Relaxed structures: Al0.375Ga0.625As0.5625P0.4375/Al0.1875Ga0.8125As0.125P0.875 on GaAs(001)

Each layer is strained to the substrate's lattice, and an alloy is one quasirandom cell.

Bulk Al0.375Ga0.625As0.5625P0.4375, strained in its (001) plane (6 Al, 9 As, 10 Ga and 7 P atoms), relaxed in r2SCAN+rVV10:
32
Lattice="7.9917 0 0 0 7.9917 0 0 0 10.9568" pbc="T T T"
Ga 3.998 4.049 0.635
Ga 0 4.003 0.669
Ga 4.05 7.94 0.683
Al 7.942 7.981 0.722
As 2.007 4.02 2.066
As 5.986 4.014 2.064
As 2.008 7.969 2.064
P 5.986 7.968 2.067
Ga 5.983 1.947 3.396
Al 2.005 1.998 3.432
Al 2 5.997 3.516
Ga 5.99 6.042 3.469
As 4.007 1.985 4.824
As 7.979 1.985 4.824
P 4.01 6.009 4.818
P 7.976 6.01 4.817
Ga 4.05 4.044 6.157
Al 7.935 4.051 6.161
Al 4.003 7.946 6.204
Al 7.986 7.939 6.21
As 2.004 4.016 7.517
P 5.985 4.019 7.522
P 2.005 7.967 7.514
P 5.987 7.97 7.519
Ga 5.989 1.999 8.811
Ga 2.002 1.946 8.855
Ga 2.045 6.042 8.911
Ga 5.948 5.995 8.868
As 7.976 1.98 10.248
P 4.012 6.01 10.249
As 7.977 6.009 10.248
As 4.011 1.984 10.251

A superlattice of the two layers (13 Al, 18 As, 35 Ga and 30 P atoms), relaxed in r2SCAN:
96
Lattice="7.9917 0 0 0 7.9917 0 0 0 32.3261" pbc="T T T"
Ga 0.008 4.007 0.67
Ga 3.986 4.052 0.708
Ga 4.038 7.934 0.72
Al 7.953 7.976 0.682
As 1.987 4.023 2.106
As 6.003 4.016 2.081
As 1.987 7.964 2.076
P 6.005 7.965 2.057
Ga 5.996 1.941 3.397
Al 1.993 1.99 3.445
Al 1.989 6.002 3.534
Ga 6.001 6.045 3.473
As 4.01 1.98 4.816
As 7.976 1.981 4.84
P 4.014 6.012 4.814
P 7.973 6.013 4.836
Ga 4.051 4.043 6.149
Al 7.936 4.049 6.167
Al 4.005 7.946 6.199
Al 7.984 7.94 6.22
As 2.007 4.016 7.513
P 5.984 4.019 7.519
P 2.009 7.968 7.51
P 5.985 7.971 7.516
Ga 2.003 1.946 8.848
Ga 5.988 1.997 8.805
Ga 2.047 6.043 8.903
Ga 5.95 5.997 8.86
As 4.013 1.982 10.241
As 7.974 1.977 10.239
P 4.015 6.013 10.239
As 7.976 6.014 10.239
Ga 4.004 4.049 11.572
Ga 7.988 4.004 11.607
Ga 4.053 7.941 11.632
Al 7.939 7.982 11.674
As 2.012 4.022 12.987
As 5.985 4.017 13.007
As 2.01 7.968 13.007
P 5.984 7.968 13.029
Al 2.01 2.009 14.35
Ga 5.98 1.959 14.345
Al 2.006 5.986 14.439
Ga 5.987 6.032 14.428
As 0.004 2.002 15.74
P 0.003 5.994 15.735
As 3.992 2.003 15.765
P 3.995 5.992 15.762
Ga 4.004 4.043 17.139
Ga 7.986 4.051 17.108
Al 0.044 7.939 17.086
Ga 3.951 7.947 17.116
P 1.987 4.021 18.434
P 6.007 4.024 18.447
As 6.005 7.97 18.448
P 1.985 7.968 18.452
Ga 1.953 2.008 19.732
Ga 6.04 2.048 19.765
Ga 1.992 5.986 19.797
Ga 5.998 5.95 19.832
P 0.007 2.008 21.11
As 3.989 2.005 21.104
P 0.006 5.985 21.132
P 3.989 5.986 21.123
Al 0 0.002 22.428
Ga 0.007 3.995 22.439
Ga 3.989 4.035 22.464
Al 3.995 7.952 22.46
P 1.991 7.987 23.749
P 1.994 4 23.755
P 5.997 4 23.756
P 6 7.987 23.751
Ga 1.998 2.006 25.057
Ga 5.992 2.001 25.067
Ga 1.992 5.984 25.063
Ga 5.999 5.99 25.075
P 0.007 2.007 26.377
P 3.987 2.005 26.377
P 0.008 5.983 26.379
P 3.986 5.985 26.379
Ga 3.95 0.001 27.674
Ga 0.005 4 27.7
Ga 3.989 3.993 27.708
Al 0.043 7.986 27.658
P 1.991 3.998 29.03
P 5.999 3.998 29.011
P 1.988 7.986 29.016
As 6 7.988 29.011
Ga 1.953 1.993 30.331
Ga 6.037 2.045 30.354
Ga 5.995 5.946 30.37
Ga 1.994 5.995 30.353
P 0 2 31.7
As 3.995 2 31.7
P 3.996 5.99 31.676
P 7.989 5.989 31.676
